Relaxed structures: Pb(111) on Sr2TiO4(001) (K2NiF4 structure)

The metal film is strained to fit the substrate, and the learned potential PET-MAD placed it. DFT then relaxed the substrate's upper half and the film's two nearest planes, with the rest of the film rigid.

The strained film alone (52 Pb atoms), relaxed in r2SCAN+rVV10:
52
Lattice="3.875 7.7499 0 -15.4998 3.875 0 0 0 33.3778" pbc="T T F"
Pb -2.214 2.384 19.017
Pb -1.945 5.688 19.032
Pb -8.55 3.291 19.085
Pb 1.041 3.579 19.069
Pb -14.781 4.182 19.077
Pb -5.297 4.512 19.073
Pb -11.522 5.38 19.084
Pb -8.248 6.57 19.075
Pb 1.364 6.858 19.069
Pb -5.014 7.776 19.081
Pb -11.209 8.659 19.07
Pb -1.702 8.997 19.053
Pb -7.941 9.86 19.072
Pb -4.214 2.753 21.737
Pb -0.964 3.973 21.729
Pb -3.9 6.022 21.741
Pb -0.657 7.236 21.722
Pb -1.278 0.701 21.769
Pb -10.49 3.638 21.804
Pb -7.21 4.839 21.794
Pb 2.323 5.145 21.788
Pb -13.499 5.741 21.796
Pb -10.197 6.925 21.798
Pb -6.908 8.112 21.788
Pb -3.612 9.305 21.768
Pb -9.908 10.21 21.793
Pb -3.196 0.988 24.772
Pb 0.083 2.18 24.772
Pb -6.176 3.074 24.772
Pb -12.436 3.968 24.772
Pb -2.898 4.267 24.772
Pb -9.157 5.161 24.772
Pb 0.381 5.459 24.772
Pb -5.878 6.353 24.772
Pb -12.138 7.247 24.772
Pb -2.6 7.545 24.772
Pb -8.859 8.44 24.772
Pb -5.58 9.632 24.772
Pb -11.84 10.526 24.772
Pb -2.003 2.478 27.632
Pb -8.263 3.372 27.632
Pb 1.275 3.67 27.632
Pb -14.523 4.267 27.632
Pb -4.984 4.565 27.632
Pb -11.244 5.459 27.632
Pb -1.705 5.757 27.632
Pb -7.965 6.651 27.632
Pb 1.573 6.949 27.632
Pb -4.686 7.843 27.632
Pb -10.946 8.738 27.632
Pb -1.407 9.036 27.632
Pb -7.667 9.93 27.632

The substrate's slab alone (72 O, 36 Sr and 18 Ti atoms), relaxed in r2SCAN+rVV10:
126
Lattice="3.875 7.7499 0 -15.4998 3.875 0 0 0 33.3778" pbc="T T F"
O 0.001 0.003 5.5
O -11.623 3.878 5.5
O -7.748 3.878 5.5
O -3.874 3.878 5.5
O 0.001 3.878 5.5
O -11.623 7.753 5.5
O -7.748 7.753 5.5
O -3.874 7.753 5.5
O 0.001 7.753 5.5
Sr -5.816 1.934 5.659
Sr -1.941 1.934 5.659
Sr -13.566 5.809 5.659
Sr -9.691 5.809 5.659
Sr -5.816 5.809 5.659
Sr -1.941 5.809 5.659
Sr 1.934 5.809 5.659
Sr -9.691 9.684 5.659
Sr -5.816 9.684 5.659
Ti -11.626 3.873 7.447
Ti -7.751 3.873 7.447
Ti -3.876 3.873 7.447
Ti -0.001 3.873 7.447
Ti -11.626 7.748 7.447
Ti -7.751 7.748 7.447
Ti -3.876 7.748 7.447
Ti -0.001 7.748 7.447
Ti 3.874 7.748 7.447
O -3.879 1.936 7.457
O -0.004 1.936 7.457
O -13.564 3.872 7.456
O -9.689 3.872 7.456
O -5.814 3.872 7.456
O -1.939 3.872 7.456
O 1.936 3.872 7.456
O -11.629 5.811 7.457
O -7.754 5.811 7.457
O -3.879 5.811 7.457
O -0.004 5.811 7.457
O -9.689 7.747 7.456
O -5.814 7.747 7.456
O -1.939 7.747 7.456
O 1.936 7.747 7.456
O -11.629 9.686 7.457
O -7.754 9.686 7.457
O -3.879 9.686 7.457
Sr -5.812 1.938 9.307
Sr -1.937 1.938 9.307
Sr -13.562 5.812 9.307
Sr -9.687 5.813 9.307
Sr -5.812 5.813 9.307
Sr -1.937 5.813 9.307
Sr 1.938 5.812 9.307
Sr -9.687 9.687 9.307
Sr -5.812 9.687 9.307
O 0 0 9.466
O -11.625 3.875 9.466
O -7.75 3.875 9.466
O -3.875 3.875 9.466
O 0 3.875 9.466
O -11.625 7.75 9.466
O -7.75 7.75 9.466
O -3.875 7.75 9.466
O 0 7.75 9.466
O -5.812 1.938 11.768
O -1.938 1.938 11.768
O -13.562 5.813 11.768
O -9.687 5.813 11.768
O -5.812 5.813 11.768
O -1.938 5.813 11.768
O 1.937 5.813 11.768
O -9.688 9.688 11.768
O -5.812 9.688 11.768
Sr 0 0 11.917
Sr -11.625 3.875 11.917
Sr -7.75 3.875 11.917
Sr -3.875 3.875 11.917
Sr 0 3.875 11.917
Sr -11.625 7.75 11.917
Sr -7.75 7.75 11.917
Sr -3.875 7.75 11.917
Sr 0 7.75 11.917
O -7.75 1.938 13.768
Ti -5.812 1.937 13.778
O -3.875 1.938 13.768
Ti -1.937 1.937 13.778
O 0 1.938 13.768
O -13.563 3.876 13.768
O -9.688 3.876 13.768
O -5.813 3.876 13.768
O -1.938 3.876 13.768
O 1.937 3.876 13.768
Ti -13.562 5.812 13.778
O -11.625 5.813 13.768
Ti -9.687 5.812 13.778
O -7.75 5.813 13.768
Ti -5.812 5.812 13.778
O -3.875 5.813 13.768
Ti -1.937 5.812 13.778
O 0 5.813 13.768
Ti 1.938 5.812 13.778
O -9.688 7.75 13.768
O -5.813 7.75 13.768
O -1.938 7.75 13.768
O 1.937 7.75 13.768
O -11.625 9.688 13.768
Ti -9.687 9.687 13.778
O -7.75 9.688 13.768
Ti -5.812 9.687 13.778
Sr 0 -0.001 15.554
Sr -11.625 3.874 15.554
Sr -7.75 3.874 15.554
Sr -3.875 3.874 15.554
Sr 0 3.874 15.554
Sr -11.625 7.749 15.554
Sr -7.75 7.749 15.554
Sr -3.875 7.749 15.554
Sr 0 7.749 15.554
O -5.813 1.939 15.723
O -1.938 1.939 15.723
O -13.563 5.814 15.723
O -9.688 5.814 15.723
O -5.813 5.814 15.723
O -1.938 5.814 15.723
O 1.937 5.814 15.723
O -9.688 9.689 15.723
O -5.813 9.689 15.723

The strained film alone (52 Pb atoms), relaxed in r2SCAN+rVV10:
52
Lattice="3.875 7.7499 0 -15.4998 3.875 0 0 0 33.3778" pbc="T T F"
Pb -2.91 2.055 18.022
Pb -9.17 2.949 18.021
Pb 0.368 3.247 18.021
Pb -5.891 4.142 18.021
Pb -12.151 5.036 18.022
Pb -2.612 5.334 18.022
Pb -8.872 6.228 18.021
Pb 0.666 6.526 18.021
Pb -5.593 7.421 18.021
Pb -11.853 8.315 18.021
Pb -2.314 8.613 18.022
Pb -8.574 9.507 18.021
Pb -11.555 11.594 18.021
Pb -4.846 2.434 20.735
Pb -11.105 3.328 20.735
Pb -1.567 3.626 20.735
Pb -7.827 4.52 20.735
Pb 1.712 4.818 20.735
Pb -14.086 5.414 20.735
Pb -4.548 5.712 20.735
Pb -10.807 6.607 20.735
Pb -1.269 6.905 20.735
Pb -7.528 7.799 20.735
Pb 2.01 8.097 20.735
Pb -4.25 8.991 20.735
Pb -10.509 9.885 20.735
Pb -0.458 1.862 23.707
Pb -6.717 2.756 23.707
Pb -12.977 3.651 23.707
Pb -3.439 3.949 23.707
Pb -9.698 4.843 23.707
Pb -0.16 5.141 23.707
Pb -6.419 6.035 23.707
Pb 3.119 6.333 23.707
Pb -12.679 6.93 23.707
Pb -3.141 7.228 23.707
Pb -9.4 8.122 23.707
Pb 0.138 8.42 23.707
Pb -6.121 9.314 23.707
Pb -2.544 2.16 26.567
Pb -8.804 3.055 26.567
Pb 0.734 3.353 26.567
Pb -15.064 3.949 26.567
Pb -5.525 4.247 26.567
Pb -11.785 5.141 26.567
Pb -2.246 5.439 26.567
Pb -8.506 6.333 26.567
Pb 1.032 6.631 26.567
Pb -5.227 7.526 26.567
Pb -11.487 8.42 26.567
Pb -1.948 8.718 26.567
Pb -8.208 9.612 26.567
